Relaxed structures from a DFT study of N on S's site in free-standing monolayer MoS2 (2H) under 4% biaxial tension

They can include metastable forms and reference structures, such as a clean host or a free molecule. Learned potentials proposed many of the starting structures, and made any amorphous part.

A slab (Mo36NS71, charge +2, net moment 1 μB), relaxed in r2SCAN+rVV10:
108
Lattice="19.7951 0 0 -9.8976 17.1431 0 0 0 19" pbc="T T F"
S 0 1.904 7.855
S 3.294 1.9 8.085
S 6.598 1.903 8.107
S 9.899 1.908 8.113
S 13.199 1.903 8.108
S 16.503 1.9 8.086
S -1.642 4.759 8.085
S 1.643 4.758 8.085
S 4.942 4.758 8.101
S 8.246 4.762 8.113
S 11.55 4.762 8.114
S 14.854 4.758 8.102
S -3.296 7.619 8.107
S 0.001 7.631 8.095
S 3.298 7.619 8.107
S 6.598 7.617 8.114
S 9.898 7.619 8.117
S 13.198 7.617 8.114
S -4.951 10.474 8.113
S -1.65 10.479 8.11
S 1.652 10.479 8.11
S 4.953 10.474 8.113
S 8.25 10.478 8.114
S 11.546 10.478 8.114
S -6.597 13.335 8.107
S -3.297 13.331 8.109
S 0.001 13.333 8.112
S 3.299 13.331 8.111
S 6.598 13.335 8.108
S 9.898 13.342 8.102
S -8.247 16.198 8.086
S -4.938 16.185 8.095
S -1.646 16.191 8.109
S 1.648 16.191 8.11
S 4.939 16.184 8.096
S 8.249 16.198 8.086
Mo 3.301 -0.001 9.601
Mo 6.597 -0.002 9.62
Mo 9.898 0.003 9.626
Mo 13.2 -0.001 9.621
Mo 16.496 -0.001 9.602
Mo 0.001 0.112 9.555
Mo -1.552 2.801 9.553
Mo 1.553 2.801 9.554
Mo 4.933 2.85 9.608
Mo 8.245 2.857 9.626
Mo 11.552 2.857 9.627
Mo 14.864 2.85 9.609
Mo -3.284 5.703 9.609
Mo 0.001 5.716 9.601
Mo 3.286 5.703 9.608
Mo 6.591 5.709 9.625
Mo 9.898 5.714 9.63
Mo 13.205 5.71 9.626
Mo -4.946 8.568 9.626
Mo -1.647 8.57 9.62
Mo 1.648 8.57 9.62
Mo 4.948 8.568 9.627
Mo 8.248 8.572 9.63
Mo 11.548 8.572 9.63
Mo -6.6 11.432 9.626
Mo -3.301 11.427 9.626
Mo 0.001 11.428 9.625
Mo 3.303 11.427 9.627
Mo 6.602 11.432 9.627
Mo 9.898 11.438 9.626
Mo -8.249 14.303 9.609
Mo -4.948 14.288 9.62
Mo -1.649 14.286 9.625
Mo 1.651 14.286 9.626
Mo 4.95 14.288 9.621
Mo 8.251 14.303 9.609
N 0.001 1.905 10.461
S 3.244 1.898 11.099
S 6.583 1.901 11.133
S 9.898 1.907 11.141
S 13.213 1.902 11.134
S 16.554 1.898 11.101
S -1.614 4.716 11.1
S 1.616 4.716 11.1
S 4.928 4.749 11.13
S 14.868 4.75 11.131
S 8.242 4.76 11.142
S 11.554 4.76 11.142
S -3.288 7.607 11.133
S 0.001 7.613 11.131
S 3.289 7.607 11.133
S 6.594 7.614 11.142
S 9.898 7.619 11.145
S 13.203 7.614 11.142
S -4.95 10.475 11.141
S -1.649 10.473 11.139
S 1.65 10.473 11.139
S 4.952 10.474 11.142
S 8.251 10.483 11.143
S 11.546 10.483 11.142
S -6.602 13.348 11.133
S -3.301 13.335 11.138
S 0 13.333 11.14
S 3.302 13.334 11.14
S 6.604 13.348 11.134
S 9.899 13.358 11.131
S -8.269 16.243 11.1
S -4.953 16.193 11.131
S -1.652 16.192 11.138
S 1.652 16.192 11.139
S 4.955 16.194 11.132
S 8.272 16.243 11.101

A slab (Mo36NS71, charge +1), relaxed in r2SCAN+rVV10:
108
Lattice="19.7951 0 0 -9.8976 17.1431 0 0 0 19" pbc="T T F"
S 0.003 1.904 7.857
S 3.292 1.904 8.091
S 6.599 1.903 8.109
S 9.899 1.906 8.109
S 13.2 1.903 8.108
S 16.507 1.902 8.088
S -1.641 4.756 8.089
S 1.644 4.756 8.09
S 4.946 4.76 8.104
S 8.249 4.762 8.11
S 11.549 4.762 8.109
S 14.852 4.76 8.103
S -3.296 7.618 8.108
S 0 7.63 8.097
S 3.298 7.62 8.109
S 6.599 7.619 8.109
S 9.899 7.62 8.111
S 13.198 7.619 8.109
S -4.949 10.476 8.109
S -1.65 10.48 8.105
S 1.65 10.48 8.104
S 4.95 10.476 8.109
S 8.25 10.477 8.109
S 11.547 10.478 8.11
S -6.596 13.336 8.11
S -3.296 13.332 8.105
S 0 13.333 8.105
S 3.297 13.331 8.104
S 6.597 13.336 8.108
S 9.898 13.339 8.104
S -8.25 16.202 8.091
S -4.939 16.187 8.098
S -1.646 16.189 8.105
S 1.647 16.189 8.105
S 4.941 16.186 8.096
S 8.252 16.2 8.09
Mo 3.301 0.002 9.605
Mo 9.898 -0.001 9.624
Mo 16.497 0 9.604
Mo 0.001 0.123 9.558
Mo -1.545 2.798 9.554
Mo 1.546 2.799 9.557
Mo 4.936 2.852 9.61
Mo 8.248 2.856 9.625
Mo 11.551 2.856 9.624
Mo 14.865 2.851 9.61
Mo -3.284 5.703 9.61
Mo 0.001 5.716 9.604
Mo 3.287 5.705 9.61
Mo 6.592 5.711 9.624
Mo 9.899 5.714 9.627
Mo 13.204 5.71 9.624
Mo -4.946 8.57 9.624
Mo -1.647 8.572 9.62
Mo 1.647 8.573 9.62
Mo 4.948 8.571 9.625
Mo 8.248 8.572 9.627
Mo 11.549 8.573 9.627
Mo -6.598 11.431 9.625
Mo -3.298 11.429 9.624
Mo 0 11.43 9.623
Mo 3.299 11.429 9.624
Mo 6.599 11.431 9.624
Mo 9.898 11.438 9.624
Mo -8.25 14.304 9.611
Mo -4.946 14.288 9.621
Mo -1.648 14.285 9.623
Mo 1.649 14.285 9.622
Mo 4.947 14.288 9.619
Mo 8.25 14.303 9.61
Mo -3.299 17.141 9.621
Mo 3.3 17.14 9.619
N 0 1.908 10.48
S 3.243 1.905 11.102
S 6.588 1.902 11.132
S 9.9 1.905 11.141
S 13.212 1.902 11.131
S 16.557 1.901 11.102
S -1.616 4.712 11.101
S 1.618 4.714 11.102
S 4.933 4.753 11.13
S 8.245 4.761 11.142
S 11.553 4.76 11.142
S 14.864 4.752 11.129
S -3.289 7.608 11.132
S 0 7.617 11.131
S 3.291 7.611 11.132
S 6.596 7.617 11.142
S 9.899 7.619 11.143
S 13.201 7.616 11.142
S -4.948 10.476 11.142
S -1.648 10.477 11.14
S 1.649 10.477 11.14
S 4.949 10.477 11.141
S 8.249 10.482 11.142
S 11.547 10.482 11.142
S -6.602 13.346 11.132
S -3.298 13.334 11.141
S 0.001 13.333 11.14
S 3.299 13.334 11.139
S 6.602 13.346 11.132
S 9.897 13.354 11.13
S -8.274 16.245 11.103
S -4.951 16.193 11.133
S -1.649 16.19 11.14
S 1.651 16.19 11.139
S 4.952 16.193 11.131
S 8.276 16.243 11.101

A slab (Mo36NS71, net moment 1 μB), relaxed in r2SCAN+rVV10:
108
Lattice="19.7951 0 0 -9.8976 17.1431 0 0 0 19" pbc="T T F"
S 0.001 1.905 7.86
S 3.288 1.905 8.08
S 6.596 1.904 8.1
S 9.899 1.905 8.104
S 13.202 1.904 8.1
S 16.509 1.905 8.079
S -1.643 4.752 8.079
S 1.645 4.752 8.08
S 4.946 4.76 8.095
S 8.248 4.761 8.104
S 11.549 4.761 8.104
S 14.851 4.76 8.094
S -3.296 7.616 8.1
S 0.001 7.624 8.09
S 3.298 7.616 8.1
S 6.598 7.618 8.104
S 9.899 7.619 8.106
S 13.199 7.618 8.104
S -4.949 10.476 8.104
S -1.649 10.478 8.101
S 1.651 10.478 8.101
S 4.95 10.476 8.104
S 8.249 10.478 8.104
S 11.548 10.478 8.104
S -6.598 13.337 8.1
S -3.297 13.333 8.101
S 0.001 13.333 8.101
S 3.299 13.332 8.101
S 6.601 13.337 8.1
S 9.899 13.338 8.095
S -8.253 16.201 8.08
S -4.944 16.188 8.091
S -1.648 16.19 8.101
S 1.649 16.19 8.1
S 4.946 16.188 8.09
S 8.256 16.2 8.08
Mo 0.001 0.122 9.55
Mo -1.544 2.797 9.548
Mo 1.545 2.797 9.549
Mo 3.294 0.004 9.598
Mo 6.595 -0.001 9.615
Mo 9.899 0 9.619
Mo 13.202 -0.001 9.614
Mo 16.503 0.003 9.597
Mo 4.933 2.855 9.605
Mo 8.245 2.855 9.62
Mo 11.552 2.855 9.62
Mo 14.865 2.855 9.604
Mo -3.288 5.701 9.604
Mo 0.001 5.707 9.597
Mo 3.29 5.701 9.605
Mo 6.593 5.71 9.619
Mo 9.899 5.713 9.623
Mo 13.204 5.71 9.618
Mo -4.945 8.569 9.62
Mo -1.646 8.568 9.615
Mo 1.648 8.568 9.615
Mo 4.946 8.569 9.62
Mo 8.248 8.572 9.623
Mo 11.549 8.572 9.623
Mo -6.598 11.433 9.62
Mo -3.298 11.428 9.619
Mo 0.001 11.429 9.619
Mo 3.3 11.428 9.619
Mo 6.6 11.433 9.62
Mo 9.898 11.436 9.619
Mo -8.253 14.301 9.605
Mo -4.949 14.29 9.615
Mo -1.649 14.286 9.619
Mo 1.651 14.286 9.618
Mo 4.951 14.29 9.614
Mo 8.255 14.301 9.605
N 0.001 1.905 10.504
S 3.236 1.904 11.101
S 6.583 1.903 11.13
S 9.899 1.904 11.137
S 13.215 1.903 11.129
S 16.561 1.904 11.101
S -1.616 4.707 11.101
S 1.618 4.707 11.101
S 4.932 4.752 11.128
S 8.244 4.759 11.138
S 11.553 4.759 11.138
S 14.865 4.752 11.127
S -3.288 7.605 11.13
S 0.001 7.607 11.127
S 3.29 7.605 11.13
S 6.595 7.616 11.138
S 9.899 7.619 11.14
S 13.202 7.616 11.138
S -4.947 10.476 11.137
S -1.648 10.473 11.135
S 1.65 10.473 11.135
S 4.949 10.476 11.138
S 8.249 10.482 11.138
S 11.548 10.482 11.138
S -6.605 13.349 11.13
S -3.3 13.336 11.135
S 0.001 13.333 11.136
S 3.302 13.336 11.135
S 6.606 13.349 11.13
S 9.898 13.353 11.128
S -8.279 16.246 11.101
S -4.958 16.197 11.127
S -1.651 16.191 11.135
S 1.654 16.191 11.135
S 4.96 16.197 11.126
S 8.28 16.246 11.101

A slab (Mo36NS71, charge +1), relaxed in HSE06:
108
Lattice="19.6581 0 0 -9.829 17.0244 0 0 0 19" pbc="T T F"
S 0.001 1.892 7.867
S 3.272 1.886 8.096
S 6.555 1.889 8.112
S 9.83 1.893 8.112
S 13.105 1.89 8.111
S 16.388 1.886 8.095
S -1.63 4.727 8.095
S 1.631 4.728 8.096
S 4.91 4.726 8.107
S 8.191 4.73 8.113
S 11.468 4.73 8.113
S 14.748 4.726 8.107
S -3.275 7.568 8.111
S 0 7.583 8.1
S 3.275 7.57 8.112
S 6.553 7.566 8.113
S 9.829 7.566 8.115
S 13.105 7.565 8.113
S -4.916 10.403 8.112
S -1.639 10.409 8.108
S 1.639 10.41 8.108
S 4.916 10.403 8.112
S 8.192 10.404 8.113
S 11.466 10.404 8.113
S -6.55 13.241 8.112
S -3.272 13.238 8.108
S 0 13.241 8.108
S 3.272 13.238 8.108
S 6.549 13.241 8.111
S 9.829 13.246 8.107
S -8.189 16.086 8.096
S -4.9 16.07 8.1
S -1.632 16.077 8.108
S 1.634 16.077 8.108
S 4.9 16.07 8.1
S 8.189 16.086 8.096
Mo 9.83 0 9.62
Mo 0 0.115 9.555
Mo -1.54 2.781 9.553
Mo 1.539 2.78 9.556
Mo 4.901 2.829 9.607
Mo 8.191 2.837 9.621
Mo 11.469 2.837 9.621
Mo 14.76 2.83 9.607
Mo -3.262 5.665 9.607
Mo 0 5.683 9.601
Mo 3.262 5.667 9.606
Mo 6.546 5.671 9.62
Mo 9.83 5.675 9.624
Mo 13.113 5.671 9.62
Mo -4.913 8.511 9.621
Mo -1.636 8.516 9.615
Mo 1.636 8.516 9.615
Mo 4.914 8.512 9.621
Mo 8.191 8.512 9.624
Mo 11.468 8.512 9.624
Mo -3.276 11.35 9.619
Mo 3.276 11.35 9.62
Mo -6.553 11.351 9.621
Mo 0 11.352 9.618
Mo 6.553 11.351 9.621
Mo 9.829 11.358 9.62
Mo -8.191 14.204 9.607
Mo -4.91 14.187 9.615
Mo -1.636 14.186 9.618
Mo 1.636 14.186 9.618
Mo 4.91 14.187 9.616
Mo 8.191 14.203 9.606
Mo -6.545 17.02 9.601
Mo -3.274 17.02 9.615
Mo 3.275 17.021 9.616
Mo 6.546 17.02 9.601
N 0.001 1.892 10.45
S 3.227 1.884 11.089
S 6.544 1.888 11.12
S 9.83 1.892 11.131
S 13.117 1.888 11.121
S 16.434 1.883 11.089
S -1.605 4.689 11.089
S 1.606 4.69 11.088
S 4.898 4.72 11.12
S 8.187 4.728 11.131
S 11.472 4.728 11.131
S 14.761 4.719 11.12
S -3.268 7.559 11.121
S 0 7.57 11.121
S 3.268 7.561 11.12
S 6.55 7.564 11.131
S 9.829 7.566 11.133
S 13.109 7.563 11.131
S -4.914 10.403 11.13
S -1.638 10.406 11.128
S 1.637 10.406 11.128
S 4.915 10.404 11.13
S 8.192 10.408 11.131
S 11.467 10.408 11.131
S -3.274 13.241 11.128
S 0 13.241 11.129
S 3.274 13.241 11.128
S -6.554 13.252 11.12
S 6.554 13.252 11.121
S 9.829 13.261 11.12
S -8.209 16.126 11.089
S -4.911 16.077 11.121
S -1.636 16.077 11.128
S 1.637 16.077 11.128
S 4.912 16.077 11.121
S 8.209 16.126 11.088

A slab (Mo36NS71, net moment 1 μB), relaxed in HSE06:
108
Lattice="19.6581 0 0 -9.829 17.0244 0 0 0 19" pbc="T T F"
S 0 1.891 7.875
S 3.267 1.89 8.08
S 6.55 1.891 8.101
S 9.829 1.893 8.105
S 13.109 1.891 8.101
S 16.392 1.89 8.08
S -1.632 4.721 8.08
S 1.632 4.722 8.08
S 4.911 4.727 8.095
S 8.19 4.729 8.105
S 11.469 4.729 8.105
S 14.748 4.727 8.095
S -3.274 7.563 8.101
S 0 7.573 8.091
S 3.275 7.564 8.101
S 6.552 7.565 8.105
S 9.829 7.566 8.107
S 13.107 7.565 8.105
S -4.916 10.403 8.105
S -1.639 10.405 8.102
S 1.639 10.405 8.102
S 4.916 10.403 8.105
S 8.191 10.405 8.105
S 11.467 10.405 8.105
S -6.554 13.244 8.101
S -3.275 13.24 8.102
S 0 13.241 8.102
S 3.276 13.24 8.102
S 6.554 13.244 8.101
S 9.829 13.246 8.095
S -8.194 16.088 8.08
S -4.909 16.075 8.091
S -1.636 16.078 8.102
S 1.637 16.078 8.102
S 4.909 16.075 8.091
S 8.194 16.087 8.08
Mo 0 0.112 9.543
Mo -1.541 2.781 9.543
Mo 1.541 2.781 9.543
Mo 3.273 0.002 9.59
Mo 6.549 -0.001 9.608
Mo 9.829 0.001 9.612
Mo 13.109 -0.001 9.608
Mo 16.385 0.002 9.59
Mo 4.898 2.835 9.598
Mo 8.187 2.837 9.613
Mo 11.471 2.837 9.613
Mo 14.761 2.835 9.598
Mo -3.266 5.661 9.598
Mo 0 5.671 9.59
Mo 3.266 5.661 9.598
Mo 6.546 5.671 9.612
Mo 9.829 5.674 9.616
Mo 13.112 5.671 9.612
Mo -4.912 8.509 9.613
Mo -1.636 8.509 9.608
Mo 1.636 8.509 9.608
Mo 4.912 8.509 9.613
Mo 8.19 8.513 9.616
Mo 11.468 8.512 9.616
Mo -3.277 11.349 9.612
Mo 0 11.35 9.612
Mo 3.277 11.349 9.612
Mo -6.554 11.353 9.613
Mo 6.554 11.353 9.613
Mo 9.829 11.357 9.612
Mo -8.197 14.203 9.598
Mo -4.916 14.19 9.608
Mo -1.638 14.187 9.612
Mo 1.638 14.187 9.612
Mo 4.916 14.19 9.608
Mo 8.197 14.203 9.598
N 0 1.892 10.483
S 3.217 1.888 11.087
S 6.536 1.89 11.115
S 9.829 1.892 11.122
S 13.122 1.891 11.115
S 16.442 1.888 11.087
S -1.605 4.678 11.087
S 1.606 4.679 11.087
S 4.898 4.719 11.114
S 8.186 4.727 11.123
S 11.473 4.727 11.123
S 14.761 4.719 11.114
S -3.267 7.552 11.115
S 0 7.556 11.112
S 3.267 7.553 11.115
S 6.549 7.563 11.123
S 9.829 7.566 11.125
S 13.11 7.563 11.123
S -4.914 10.403 11.122
S -1.637 10.401 11.12
S 1.638 10.401 11.12
S 4.915 10.404 11.122
S 8.192 10.409 11.123
S 11.467 10.409 11.123
S -3.278 13.243 11.12
S 0 13.241 11.121
S 3.279 13.243 11.12
S -6.56 13.256 11.115
S 6.56 13.256 11.115
S 9.829 13.261 11.114
S -8.218 16.132 11.087
S -4.923 16.084 11.112
S -1.641 16.079 11.12
S 1.641 16.079 11.12
S 4.923 16.084 11.112
S 8.218 16.132 11.086

A slab (Mo36NS71, charge -1), relaxed in r2SCAN+rVV10:
108
Lattice="19.7951 0 0 -9.8976 17.1431 0 0 0 19" pbc="T T F"
S -0.001 1.905 7.858
S 3.279 1.912 8.074
S 6.592 1.905 8.097
S 9.9 1.903 8.107
S 13.206 1.904 8.103
S 16.515 1.91 8.078
S -1.646 4.742 8.076
S 1.646 4.741 8.075
S 4.948 4.762 8.09
S 8.248 4.759 8.107
S 11.55 4.759 8.108
S 14.849 4.76 8.094
S -3.295 7.611 8.1
S 0.001 7.614 8.092
S 3.297 7.613 8.099
S 6.596 7.62 8.107
S 9.898 7.619 8.11
S 13.2 7.618 8.107
S -4.947 10.476 8.105
S -1.648 10.474 8.104
S 1.65 10.475 8.106
S 4.948 10.477 8.108
S 8.246 10.478 8.108
S 11.549 10.478 8.107
S -6.603 13.339 8.098
S -3.3 13.335 8.103
S 0.002 13.334 8.106
S 3.302 13.335 8.108
S 6.603 13.34 8.102
S 9.897 13.335 8.093
S -8.266 16.205 8.076
S -4.954 16.194 8.089
S -1.65 16.191 8.104
S 1.653 16.191 8.107
S 4.954 16.193 8.096
S 8.264 16.204 8.079
Mo 0 0.139 9.548
Mo -1.531 2.789 9.547
Mo 1.53 2.789 9.546
Mo 3.281 0.01 9.594
Mo 6.588 0.002 9.614
Mo 9.898 -0.001 9.623
Mo 13.208 0.002 9.62
Mo 16.514 0.01 9.6
Mo 4.932 2.863 9.602
Mo 8.242 2.853 9.621
Mo 11.554 2.853 9.624
Mo 14.865 2.862 9.608
Mo 0.001 5.694 9.596
Mo 3.296 5.697 9.603
Mo 6.593 5.711 9.619
Mo 9.898 5.712 9.625
Mo 13.204 5.71 9.621
Mo 16.501 5.697 9.606
Mo -4.942 8.568 9.622
Mo -1.646 8.562 9.616
Mo 1.647 8.562 9.617
Mo 4.943 8.568 9.622
Mo 8.247 8.572 9.625
Mo 11.55 8.572 9.625
Mo -6.598 11.436 9.621
Mo -3.299 11.429 9.621
Mo 0 11.427 9.622
Mo 3.299 11.429 9.624
Mo 6.599 11.436 9.624
Mo 9.898 11.435 9.62
Mo -4.955 14.294 9.614
Mo -1.651 14.287 9.621
Mo 1.651 14.287 9.624
Mo 4.956 14.293 9.62
Mo 8.262 14.297 9.607
Mo 11.534 14.298 9.604
N 0 1.906 10.55
S 3.224 1.912 11.103
S 6.575 1.905 11.131
S 9.897 1.903 11.14
S 13.22 1.906 11.136
S 16.573 1.911 11.109
S -1.616 4.694 11.106
S 1.618 4.693 11.105
S 4.932 4.752 11.128
S 8.242 4.757 11.138
S 11.553 4.758 11.14
S 14.864 4.753 11.131
S -3.287 7.599 11.133
S 0.001 7.593 11.126
S 3.289 7.598 11.133
S 6.593 7.615 11.139
S 9.898 7.619 11.142
S 13.204 7.616 11.139
S -4.947 10.477 11.138
S -1.649 10.469 11.136
S 1.648 10.468 11.137
S 4.948 10.476 11.141
S 8.248 10.482 11.14
S 11.549 10.483 11.139
S -3.305 13.338 11.134
S -0.001 13.333 11.139
S 3.305 13.338 11.139
S -6.61 13.353 11.131
S 6.612 13.353 11.136
S 9.899 13.352 11.13
S -4.971 16.204 11.124
S -1.658 16.193 11.135
S 1.656 16.193 11.139
S 4.972 16.203 11.131
S -8.29 16.253 11.105
S 8.293 16.253 11.108

A slab (Mo36NS71, charge -1, net moment 2 μB), relaxed in r2SCAN+rVV10:
108
Lattice="19.7951 0 0 -9.8976 17.1431 0 0 0 19" pbc="T T F"
S 0 1.905 7.859
S 3.287 1.906 8.085
S 6.597 1.901 8.107
S 9.9 1.904 8.111
S 13.2 1.904 8.106
S 16.507 1.903 8.083
S -1.645 4.754 8.082
S 1.645 4.75 8.085
S 4.946 4.76 8.103
S 8.247 4.761 8.112
S 11.549 4.759 8.111
S 14.851 4.76 8.101
S -3.296 7.616 8.106
S 0.001 7.625 8.096
S 3.296 7.619 8.107
S 6.597 7.618 8.112
S 9.899 7.619 8.114
S 13.198 7.618 8.111
S -4.949 10.476 8.11
S -1.65 10.478 8.107
S 1.65 10.478 8.107
S 4.95 10.477 8.11
S 8.247 10.478 8.111
S 11.547 10.476 8.111
S -6.599 13.336 8.106
S -3.297 13.331 8.107
S 0.001 13.334 8.108
S 3.298 13.333 8.107
S 6.599 13.336 8.106
S 9.899 13.337 8.1
S -8.252 16.198 8.082
S -4.943 16.187 8.096
S -1.647 16.189 8.107
S 1.649 16.189 8.107
S 4.945 16.188 8.096
S 8.253 16.2 8.083
Mo 0.001 0.122 9.546
Mo -1.543 2.796 9.546
Mo 3.293 0.002 9.598
Mo 9.899 -0.001 9.624
Mo 13.201 -0.001 9.618
Mo 16.503 0.003 9.599
Mo 1.54 2.793 9.551
Mo 4.933 2.851 9.608
Mo 8.246 2.854 9.624
Mo 11.552 2.855 9.624
Mo 14.864 2.853 9.608
Mo -3.288 5.701 9.607
Mo 0 5.707 9.598
Mo 3.287 5.703 9.608
Mo 6.593 5.71 9.623
Mo 9.899 5.712 9.627
Mo 13.204 5.71 9.623
Mo -4.945 8.568 9.624
Mo -1.647 8.569 9.618
Mo 1.647 8.57 9.618
Mo 4.946 8.57 9.624
Mo 8.247 8.572 9.627
Mo 11.549 8.572 9.627
Mo -6.599 11.433 9.624
Mo -3.298 11.428 9.623
Mo 0 11.429 9.623
Mo 3.299 11.429 9.624
Mo 6.599 11.433 9.624
Mo 9.898 11.436 9.622
Mo -8.253 14.301 9.606
Mo -4.949 14.289 9.618
Mo -1.649 14.285 9.623
Mo 1.65 14.286 9.623
Mo 4.951 14.289 9.618
Mo 8.254 14.302 9.608
Mo -3.302 17.141 9.618
N 0.001 1.905 10.502
S 3.234 1.904 11.1
S 6.583 1.9 11.13
S 9.9 1.903 11.139
S 13.214 1.903 11.131
S 16.563 1.903 11.099
S -1.618 4.705 11.099
S 1.616 4.705 11.1
S 4.932 4.751 11.127
S 8.243 4.759 11.139
S 11.553 4.758 11.14
S 14.866 4.752 11.128
S -3.289 7.604 11.13
S 0.001 7.607 11.126
S 3.288 7.607 11.131
S 6.594 7.615 11.139
S 9.899 7.619 11.141
S 13.201 7.615 11.139
S -4.947 10.476 11.139
S -1.649 10.473 11.136
S 1.649 10.473 11.137
S 4.949 10.478 11.139
S 8.248 10.483 11.14
S 11.547 10.481 11.139
S -6.606 13.349 11.13
S -3.301 13.335 11.136
S 0.001 13.334 11.138
S 3.301 13.336 11.137
S 6.606 13.349 11.131
S 9.899 13.354 11.127
S -8.281 16.246 11.098
S -4.959 16.197 11.126
S -1.652 16.19 11.137
S 1.654 16.19 11.137
S 4.961 16.197 11.127
S 8.281 16.248 11.099

A slab (Mo36NS71, charge -1), relaxed in HSE06:
108
Lattice="19.6581 0 0 -9.829 17.0244 0 0 0 19" pbc="T T F"
S 0 1.892 7.871
S 3.254 1.898 8.083
S 6.544 1.893 8.105
S 9.829 1.891 8.111
S 13.114 1.893 8.104
S 16.403 1.897 8.082
S -1.632 4.708 8.082
S 1.633 4.707 8.083
S 4.914 4.729 8.097
S 8.19 4.726 8.111
S 11.468 4.726 8.111
S 14.745 4.728 8.097
S -3.273 7.558 8.105
S 0 7.56 8.097
S 3.274 7.558 8.105
S 6.551 7.567 8.111
S 9.829 7.566 8.113
S 13.108 7.567 8.111
S -4.914 10.404 8.111
S -1.638 10.401 8.11
S 1.638 10.401 8.11
S 4.914 10.404 8.111
S 8.189 10.405 8.111
S 11.469 10.405 8.111
S -6.558 13.248 8.105
S -3.278 13.243 8.11
S 0 13.241 8.11
S 3.278 13.242 8.11
S 6.558 13.247 8.104
S 9.829 13.241 8.097
S -8.207 16.094 8.083
S -4.92 16.082 8.098
S -1.641 16.079 8.11
S 1.64 16.079 8.11
S 4.92 16.081 8.097
S 8.208 16.094 8.083
Mo 0 0.137 9.546
Mo -1.521 2.77 9.545
Mo 1.519 2.769 9.546
Mo 3.26 0.009 9.594
Mo 6.542 0.002 9.614
Mo 9.829 0 9.619
Mo 13.116 0.002 9.613
Mo 16.398 0.009 9.594
Mo 4.898 2.845 9.602
Mo 8.185 2.834 9.618
Mo 11.473 2.834 9.618
Mo 14.761 2.844 9.602
Mo 0 5.656 9.594
Mo 3.275 5.656 9.602
Mo 6.548 5.672 9.616
Mo 9.829 5.673 9.621
Mo 13.111 5.671 9.616
Mo 16.384 5.656 9.602
Mo -4.909 8.508 9.618
Mo -1.635 8.502 9.614
Mo 1.635 8.502 9.613
Mo 4.909 8.508 9.618
Mo 8.19 8.513 9.62
Mo 11.469 8.513 9.621
Mo -3.277 11.349 9.619
Mo 0 11.348 9.618
Mo 3.277 11.349 9.618
Mo -6.553 11.356 9.618
Mo 6.553 11.356 9.618
Mo 9.829 11.355 9.616
Mo -4.922 14.195 9.614
Mo -1.64 14.188 9.619
Mo 1.64 14.188 9.618
Mo 4.922 14.195 9.613
Mo 8.206 14.198 9.602
Mo 11.452 14.198 9.602
N -0.001 1.892 10.543
S 3.201 1.899 11.096
S 6.53 1.894 11.121
S 9.83 1.891 11.127
S 13.129 1.893 11.121
S 16.457 1.898 11.095
S -1.606 4.66 11.095
S 1.607 4.661 11.096
S 4.9 4.72 11.119
S 8.186 4.725 11.127
S 11.473 4.725 11.127
S 14.759 4.72 11.118
S -3.266 7.545 11.121
S 0 7.541 11.116
S 3.267 7.545 11.121
S 6.547 7.564 11.127
S 9.829 7.566 11.129
S 13.111 7.563 11.127
S -4.914 10.404 11.127
S -1.637 10.396 11.125
S 1.638 10.396 11.124
S 4.914 10.404 11.127
S 8.191 10.41 11.127
S 11.468 10.41 11.127
S -3.282 13.246 11.125
S 0 13.241 11.127
S 3.283 13.246 11.124
S -6.566 13.26 11.121
S 6.566 13.26 11.121
S 9.829 13.258 11.118
S -8.235 16.14 11.096
S -4.937 16.091 11.116
S -1.645 16.082 11.125
S 1.645 16.081 11.124
S 4.937 16.091 11.115
S 8.234 16.14 11.095
